Relaxed crystal structures

Nb32Ge15B (Cm), relaxed in r2SCAN:
{"group": "Cm", "cell": {"a": 13.596, "b": 14.126, "c": 8.462, "beta": 90.14}, "sites": [["B", "2a", 0.1273, 0, 0.8561], ["Ge", "2a", 0.6218, 0, 0.8608], ["Ge", "4b", 0.122, 0.2508, 0.8606], ["Ge", "2a", 0.3722, 0, 0.638], ["Ge", "2a", 0.8736, 0, 0.6404], ["Ge", "4b", 0.3729, 0.2506, 0.6413], ["Ge", "4b", 0.1275, 0.1235, 0.3587], ["Ge", "4b", 0.1278, 0.3746, 0.3603], ["Ge", "4b", 0.3762, 0.1242, 0.1375], ["Ge", "4b", 0.3777, 0.3747, 0.139], ["Nb", "2a", 0.0242, 0, 0.1633], ["Nb", "2a", 0.5242, 0, 0.1707], ["Nb", "4b", 0.024, 0.2496, 0.1694], ["Nb", "2a", 0.2747, 0, 0.3281], ["Nb", "2a", 0.7751, 0, 0.3296], ["Nb", "4b", 0.2746, 0.2496, 0.3289], ["Nb", "4b", 0.2229, 0.1219, 0.6805], ["Nb", "4b", 0.2259, 0.3749, 0.6717], ["Nb", "4b", 0.475, 0.1252, 0.8289], ["Nb", "4b", 0.4844, 0.3814, 0.8318], ["Nb", "2a", 0.0712, 0, 0.5733], ["Nb", "2a", 0.5685, 0, 0.5629], ["Nb", "4b", 0.0691, 0.249, 0.563], ["Nb", "2a", 0.3137, 0, 0.9333], ["Nb", "2a", 0.819, 0, 0.937], ["Nb", "4b", 0.3173, 0.2495, 0.9369], ["Nb", "4b", 0.1775, 0.1189, 0.0546], ["Nb", "4b", 0.1818, 0.3751, 0.063], ["Nb", "4b", 0.4313, 0.1255, 0.4362], ["Nb", "4b", 0.432, 0.3751, 0.4375]]}

Nb32Ge15B (Cm), relaxed in PBEsol:
{"group": "Cm", "cell": {"a": 13.526, "b": 13.977, "c": 8.409, "beta": 90.12}, "sites": [["B", "2a", 0.1272, 0, 0.8557], ["Ge", "2a", 0.6216, 0, 0.8607], ["Ge", "4b", 0.1218, 0.2511, 0.8606], ["Ge", "2a", 0.3718, 0, 0.6379], ["Ge", "2a", 0.8735, 0, 0.6405], ["Ge", "4b", 0.3727, 0.2507, 0.6413], ["Ge", "4b", 0.1276, 0.1235, 0.3584], ["Ge", "4b", 0.1279, 0.3746, 0.3603], ["Ge", "4b", 0.3762, 0.1243, 0.1376], ["Ge", "4b", 0.3779, 0.3747, 0.1391], ["Nb", "2a", 0.0244, 0, 0.1629], ["Nb", "2a", 0.5242, 0, 0.1705], ["Nb", "4b", 0.024, 0.2497, 0.169], ["Nb", "2a", 0.2747, 0, 0.3283], ["Nb", "2a", 0.7751, 0, 0.3298], ["Nb", "4b", 0.2746, 0.2496, 0.3291], ["Nb", "4b", 0.2226, 0.1219, 0.6804], ["Nb", "4b", 0.2258, 0.3751, 0.6713], ["Nb", "4b", 0.4747, 0.1251, 0.8291], ["Nb", "4b", 0.4846, 0.3815, 0.8321], ["Nb", "2a", 0.071, 0, 0.5737], ["Nb", "2a", 0.568, 0, 0.5632], ["Nb", "4b", 0.0687, 0.249, 0.5633], ["Nb", "2a", 0.3132, 0, 0.933], ["Nb", "2a", 0.8186, 0, 0.9367], ["Nb", "4b", 0.3168, 0.2496, 0.9365], ["Nb", "4b", 0.1777, 0.1189, 0.0545], ["Nb", "4b", 0.1822, 0.3752, 0.0634], ["Nb", "4b", 0.4316, 0.1255, 0.4358], ["Nb", "4b", 0.4326, 0.3752, 0.4371]]}

Nb32Ge15C (Cm), relaxed in r2SCAN:
{"group": "Cm", "cell": {"a": 13.583, "b": 14.112, "c": 8.456, "beta": 90.3}, "sites": [["C", "2a", 0.1353, 0, 0.8456], ["Ge", "2a", 0.6223, 0, 0.8605], ["Ge", "4b", 0.1222, 0.2513, 0.8607], ["Ge", "2a", 0.3731, 0, 0.6371], ["Ge", "2a", 0.874, 0, 0.6403], ["Ge", "4b", 0.3738, 0.2511, 0.6419], ["Ge", "4b", 0.128, 0.1237, 0.3579], ["Ge", "4b", 0.1275, 0.3745, 0.3601], ["Ge", "4b", 0.3751, 0.1241, 0.1376], ["Ge", "4b", 0.3768, 0.3742, 0.1392], ["Nb", "2a", 0.0212, 0, 0.1734], ["Nb", "2a", 0.5237, 0, 0.1704], ["Nb", "4b", 0.0237, 0.2492, 0.1686], ["Nb", "2a", 0.2742, 0, 0.3276], ["Nb", "2a", 0.7743, 0, 0.3296], ["Nb", "4b", 0.2746, 0.2497, 0.3292], ["Nb", "4b", 0.2233, 0.1212, 0.6815], ["Nb", "4b", 0.2264, 0.3749, 0.6716], ["Nb", "4b", 0.4749, 0.1252, 0.8293], ["Nb", "4b", 0.4875, 0.3833, 0.8321], ["Nb", "2a", 0.0725, 0, 0.5752], ["Nb", "2a", 0.5688, 0, 0.5626], ["Nb", "4b", 0.0699, 0.2487, 0.5629], ["Nb", "2a", 0.3137, 0, 0.9319], ["Nb", "2a", 0.8201, 0, 0.9372], ["Nb", "4b", 0.317, 0.2489, 0.9366], ["Nb", "4b", 0.1753, 0.1155, 0.0506], ["Nb", "4b", 0.1817, 0.3752, 0.0631], ["Nb", "4b", 0.4312, 0.1259, 0.4362], ["Nb", "4b", 0.4325, 0.3755, 0.4378]]}

Nb31VGe15B (Cm), relaxed in r2SCAN:
{"group": "Cm", "cell": {"a": 13.58, "b": 14.1, "c": 8.433, "beta": 90.05}, "sites": [["B", "2a", 0.1296, 0, 0.8542], ["Ge", "2a", 0.6215, 0, 0.8613], ["Ge", "4b", 0.1216, 0.2507, 0.8617], ["Ge", "2a", 0.3718, 0, 0.6467], ["Ge", "2a", 0.8736, 0, 0.6398], ["Ge", "4b", 0.3727, 0.2501, 0.6413], ["Ge", "4b", 0.1271, 0.1239, 0.3571], ["Ge", "4b", 0.1278, 0.3744, 0.361], ["Ge", "4b", 0.3755, 0.1204, 0.1327], ["Ge", "4b", 0.3781, 0.3745, 0.1386], ["Nb", "2a", 0.0246, 0, 0.162], ["Nb", "2a", 0.525, 0, 0.171], ["Nb", "4b", 0.0232, 0.2506, 0.1686], ["Nb", "2a", 0.2743, 0, 0.3287], ["Nb", "2a", 0.7752, 0, 0.3295], ["Nb", "4b", 0.2749, 0.2487, 0.3275], ["Nb", "4b", 0.2231, 0.121, 0.6826], ["Nb", "4b", 0.2257, 0.3747, 0.6718], ["Nb", "4b", 0.474, 0.1248, 0.8314], ["Nb", "4b", 0.4845, 0.3814, 0.8316], ["Nb", "2a", 0.0715, 0, 0.5728], ["Nb", "2a", 0.5675, 0, 0.5636], ["Nb", "4b", 0.0688, 0.249, 0.5635], ["V", "2a", 0.3111, 0, 0.9338], ["Nb", "2a", 0.819, 0, 0.9367], ["Nb", "4b", 0.3172, 0.2493, 0.937], ["Nb", "4b", 0.1794, 0.1167, 0.0522], ["Nb", "4b", 0.1821, 0.3752, 0.0634], ["Nb", "4b", 0.4303, 0.1243, 0.4361], ["Nb", "4b", 0.432, 0.3747, 0.4372]]}

Nb31CrGe15B (Cm), relaxed in r2SCAN:
{"group": "Cm", "cell": {"a": 13.58, "b": 14.095, "c": 8.418, "beta": 90.05}, "sites": [["B", "2a", 0.1291, 0, 0.8521], ["Ge", "2a", 0.6219, 0, 0.8612], ["Ge", "4b", 0.1217, 0.2506, 0.8622], ["Ge", "2a", 0.3719, 0, 0.651], ["Ge", "2a", 0.8739, 0, 0.6396], ["Ge", "4b", 0.3728, 0.2499, 0.6414], ["Ge", "4b", 0.1268, 0.1242, 0.3563], ["Ge", "4b", 0.1277, 0.3746, 0.3612], ["Ge", "4b", 0.3755, 0.1193, 0.1318], ["Ge", "4b", 0.378, 0.3744, 0.1386], ["Nb", "2a", 0.0243, 0, 0.162], ["Nb", "2a", 0.5256, 0, 0.1697], ["Nb", "4b", 0.0228, 0.251, 0.1684], ["Nb", "2a", 0.274, 0, 0.329], ["Nb", "2a", 0.7752, 0, 0.3294], ["Nb", "4b", 0.2748, 0.2482, 0.3272], ["Nb", "4b", 0.2232, 0.1205, 0.6831], ["Nb", "4b", 0.2261, 0.3746, 0.6718], ["Nb", "4b", 0.4745, 0.1248, 0.8326], ["Nb", "4b", 0.4846, 0.3812, 0.8318], ["Nb", "2a", 0.0717, 0, 0.5721], ["Nb", "2a", 0.5671, 0, 0.564], ["Nb", "4b", 0.0687, 0.2492, 0.5636], ["Cr", "2a", 0.309, 0, 0.9359], ["Nb", "2a", 0.8192, 0, 0.9367], ["Nb", "4b", 0.3173, 0.2489, 0.9373], ["Nb", "4b", 0.1801, 0.1152, 0.0509], ["Nb", "4b", 0.1823, 0.3752, 0.0635], ["Nb", "4b", 0.4298, 0.1236, 0.4365], ["Nb", "4b", 0.4319, 0.3745, 0.4372]]}

Nb31CrGe15B (Cm), relaxed in PBEsol:
{"group": "Cm", "cell": {"a": 13.515, "b": 13.945, "c": 8.364, "beta": 90.04}, "sites": [["B", "2a", 0.1296, 0, 0.8518], ["Ge", "2a", 0.6219, 0, 0.861], ["Ge", "4b", 0.1217, 0.2509, 0.8619], ["Ge", "2a", 0.3717, 0, 0.6515], ["Ge", "2a", 0.8738, 0, 0.6399], ["Ge", "4b", 0.3726, 0.25, 0.6415], ["Ge", "4b", 0.1269, 0.1243, 0.3561], ["Ge", "4b", 0.1279, 0.3745, 0.3611], ["Ge", "4b", 0.3755, 0.1191, 0.1318], ["Ge", "4b", 0.3782, 0.3743, 0.1388], ["Nb", "2a", 0.0244, 0, 0.162], ["Nb", "2a", 0.5258, 0, 0.1696], ["Nb", "4b", 0.0228, 0.2512, 0.1679], ["Nb", "2a", 0.2739, 0, 0.3299], ["Nb", "2a", 0.7753, 0, 0.3299], ["Nb", "4b", 0.2749, 0.2482, 0.3274], ["Nb", "4b", 0.223, 0.1206, 0.6826], ["Nb", "4b", 0.2259, 0.3747, 0.6712], ["Nb", "4b", 0.4745, 0.1249, 0.8328], ["Nb", "4b", 0.485, 0.3813, 0.8322], ["Nb", "2a", 0.0714, 0, 0.5725], ["Nb", "2a", 0.5666, 0, 0.5643], ["Nb", "4b", 0.0682, 0.2492, 0.5639], ["Cr", "2a", 0.3075, 0, 0.935], ["Nb", "2a", 0.819, 0, 0.9365], ["Nb", "4b", 0.3169, 0.249, 0.937], ["Nb", "4b", 0.1802, 0.1156, 0.0512], ["Nb", "4b", 0.1829, 0.3753, 0.0639], ["Nb", "4b", 0.4302, 0.1235, 0.436], ["Nb", "4b", 0.4324, 0.3746, 0.4369]]}

HfNb31Ge15B (Cm), relaxed in r2SCAN:
{"group": "Cm", "cell": {"a": 13.636, "b": 14.124, "c": 8.469, "beta": 90.08}, "sites": [["B", "2a", 0.1275, 0, 0.8588], ["Ge", "2a", 0.6218, 0, 0.8607], ["Ge", "4b", 0.1218, 0.2509, 0.8604], ["Ge", "2a", 0.3722, 0, 0.6378], ["Ge", "2a", 0.8737, 0, 0.6404], ["Ge", "4b", 0.3729, 0.2504, 0.6412], ["Ge", "4b", 0.1279, 0.1238, 0.3593], ["Ge", "4b", 0.1278, 0.3744, 0.3603], ["Ge", "4b", 0.3771, 0.1244, 0.1376], ["Ge", "4b", 0.3756, 0.3737, 0.1401], ["Hf", "2a", 0.0234, 0, 0.1599], ["Nb", "2a", 0.5244, 0, 0.1709], ["Nb", "4b", 0.0242, 0.2493, 0.1691], ["Nb", "2a", 0.275, 0, 0.3272], ["Nb", "2a", 0.7747, 0, 0.3305], ["Nb", "4b", 0.2746, 0.2492, 0.3304], ["Nb", "4b", 0.2229, 0.1219, 0.6803], ["Nb", "4b", 0.2258, 0.3749, 0.6717], ["Nb", "4b", 0.4752, 0.1251, 0.8286], ["Nb", "4b", 0.4844, 0.3812, 0.8313], ["Nb", "2a", 0.0713, 0, 0.5744], ["Nb", "2a", 0.5685, 0, 0.5629], ["Nb", "4b", 0.0691, 0.2493, 0.5634], ["Nb", "2a", 0.3142, 0, 0.9334], ["Nb", "2a", 0.8182, 0, 0.9368], ["Nb", "4b", 0.3172, 0.2494, 0.9365], ["Nb", "4b", 0.1803, 0.1212, 0.0544], ["Nb", "4b", 0.1814, 0.3749, 0.0629], ["Nb", "4b", 0.4316, 0.1255, 0.4362], ["Nb", "4b", 0.4321, 0.3748, 0.4379]]}

Nb31VGe15B (Cm), relaxed in r2SCAN:
{"group": "Cm", "cell": {"a": 13.588, "b": 14.087, "c": 10.839, "beta": 128.91}, "sites": [["B", "2a", 0.5575, 0, 0.8547], ["Ge", "2a", 0.0519, 0, 0.8611], ["Ge", "4b", 0.5526, 0.2513, 0.8618], ["Ge", "2a", 0.6958, 0, 0.6474], ["Ge", "2a", 0.1932, 0, 0.6391], ["Ge", "4b", 0.6936, 0.2511, 0.6414], ["Ge", "4b", 0.3103, 0.1242, 0.3638], ["Ge", "4b", 0.3041, 0.3747, 0.3546], ["Ge", "4b", 0.9416, 0.1205, 0.1326], ["Ge", "4b", 0.9481, 0.3747, 0.1389], ["Nb", "2a", 0.6057, 0, 0.1612], ["Nb", "2a", 0.1108, 0, 0.1718], ["Nb", "4b", 0.6075, 0.2514, 0.1686], ["Nb", "2a", 0.9377, 0, 0.3278], ["Nb", "2a", 0.4411, 0, 0.3306], ["Nb", "4b", 0.9387, 0.2492, 0.3274], ["Nb", "4b", 0.5652, 0.1214, 0.6833], ["Nb", "4b", 0.5611, 0.3753, 0.6708], ["Nb", "4b", 0.8896, 0.1248, 0.8314], ["Nb", "4b", 0.9006, 0.3812, 0.8317], ["Nb", "2a", 0.3585, 0, 0.5749], ["Nb", "2a", 0.8493, 0, 0.5619], ["Nb", "4b", 0.3506, 0.2505, 0.5635], ["V", "2a", 0.7781, 0, 0.9338], ["Nb", "2a", 0.2872, 0, 0.9364], ["Nb", "4b", 0.7858, 0.2498, 0.937], ["Nb", "4b", 0.7055, 0.117, 0.0518], ["Nb", "4b", 0.7146, 0.3756, 0.0644], ["Nb", "4b", 0.6503, 0.1247, 0.4385], ["Nb", "4b", 0.6493, 0.3751, 0.4348]]}

Nb31WGe15B (Cm), relaxed in r2SCAN:
{"group": "Cm", "cell": {"a": 13.599, "b": 14.099, "c": 10.866, "beta": 128.97}, "sites": [["B", "2a", 0.5572, 0, 0.8539], ["Ge", "2a", 0.0524, 0, 0.8602], ["Ge", "4b", 0.5526, 0.2515, 0.8609], ["Ge", "2a", 0.6931, 0, 0.641], ["Ge", "2a", 0.194, 0, 0.6402], ["Ge", "4b", 0.6941, 0.2511, 0.6417], ["Ge", "4b", 0.3093, 0.1237, 0.363], ["Ge", "4b", 0.3048, 0.3748, 0.3557], ["Ge", "4b", 0.944, 0.123, 0.1369], ["Ge", "4b", 0.9474, 0.3746, 0.1386], ["Nb", "2a", 0.6058, 0, 0.1627], ["Nb", "2a", 0.1086, 0, 0.1696], ["Nb", "4b", 0.6078, 0.251, 0.1689], ["Nb", "2a", 0.9375, 0, 0.3276], ["Nb", "2a", 0.4401, 0, 0.3294], ["Nb", "4b", 0.9383, 0.2497, 0.3282], ["Nb", "4b", 0.5655, 0.1215, 0.6829], ["Nb", "4b", 0.5617, 0.3752, 0.6709], ["Nb", "4b", 0.8897, 0.1243, 0.8308], ["Nb", "4b", 0.9014, 0.3812, 0.8323], ["Nb", "2a", 0.3585, 0, 0.5747], ["Nb", "2a", 0.8495, 0, 0.5617], ["Nb", "4b", 0.3506, 0.2502, 0.5631], ["W", "2a", 0.7797, 0, 0.9336], ["Nb", "2a", 0.2876, 0, 0.9367], ["Nb", "4b", 0.7857, 0.2493, 0.9368], ["Nb", "4b", 0.7049, 0.1182, 0.0532], ["Nb", "4b", 0.7142, 0.3755, 0.0642], ["Nb", "4b", 0.6501, 0.1255, 0.4377], ["Nb", "4b", 0.65, 0.3754, 0.4364]]}

Nb31VGe15B (P1), relaxed in r2SCAN:
{"group": "P1", "cell": {"a": 9.788, "b": 9.79, "c": 10.831, "alpha": 115.77, "beta": 115.82, "gamma": 92.18}, "sites": [["B", "1a", 0.5552, 0.5604, 0.8627], ["Ge", "1a", 0.0506, 0.0513, 0.8597], ["Ge", "1a", 0.3076, 0.8039, 0.8671], ["Ge", "1a", 0.8028, 0.3, 0.8596], ["Ge", "1a", 0.6925, 0.6929, 0.6396], ["Ge", "1a", 0.1933, 0.1929, 0.6397], ["Ge", "1a", 0.4437, 0.945, 0.6423], ["Ge", "1a", 0.9439, 0.4429, 0.6411], ["Ge", "1a", 0.1861, 0.4341, 0.364], ["Ge", "1a", 0.4321, 0.1859, 0.3626], ["Ge", "1a", 0.9306, 0.6796, 0.3557], ["Ge", "1a", 0.6764, 0.9266, 0.3463], ["Ge", "1a", 0.8182, 0.0669, 0.1396], ["Ge", "1a", 0.0689, 0.8209, 0.1371], ["Ge", "1a", 0.5725, 0.323, 0.1372], ["Ge", "1a", 0.3225, 0.5731, 0.1375], ["Nb", "1a", 0.604, 0.6066, 0.1553], ["Nb", "1a", 0.1083, 0.11, 0.1716], ["Nb", "1a", 0.358, 0.8589, 0.1667], ["Nb", "1a", 0.859, 0.3569, 0.169], ["Nb", "1a", 0.9384, 0.9378, 0.3286], ["Nb", "1a", 0.4401, 0.4406, 0.3286], ["Nb", "1a", 0.688, 0.1892, 0.3284], ["Nb", "1a", 0.1892, 0.6893, 0.3285], ["Nb", "1a", 0.443, 0.687, 0.685], ["Nb", "1a", 0.6854, 0.442, 0.6812], ["Nb", "1a", 0.1873, 0.9365, 0.6727], ["Nb", "1a", 0.9358, 0.1855, 0.6694], ["Nb", "1a", 0.7639, 0.0143, 0.8304], ["Nb", "1a", 0.0158, 0.7647, 0.8297], ["Nb", "1a", 0.5193, 0.2817, 0.8323], ["Nb", "1a", 0.2829, 0.5199, 0.8335], ["Nb", "1a", 0.3591, 0.3592, 0.5761], ["Nb", "1a", 0.8484, 0.8505, 0.5593], ["Nb", "1a", 0.1018, 0.6025, 0.5654], ["Nb", "1a", 0.6015, 0.0991, 0.5607], ["Nb", "1a", 0.7769, 0.7807, 0.9352], ["Nb", "1a", 0.2862, 0.2868, 0.9363], ["Nb", "1a", 0.5363, 0.0332, 0.9384], ["Nb", "1a", 0.035, 0.5358, 0.9367], ["V", "1a", 0.5862, 0.8214, 0.0513], ["Nb", "1a", 0.8245, 0.5848, 0.0538], ["Nb", "1a", 0.3374, 0.0904, 0.0639], ["Nb", "1a", 0.089, 0.3384, 0.0639], ["Nb", "1a", 0.5248, 0.7762, 0.4361], ["Nb", "1a", 0.7754, 0.525, 0.4368], ["Nb", "1a", 0.2754, 0.0253, 0.4367], ["Nb", "1a", 0.0255, 0.2753, 0.4369]]}
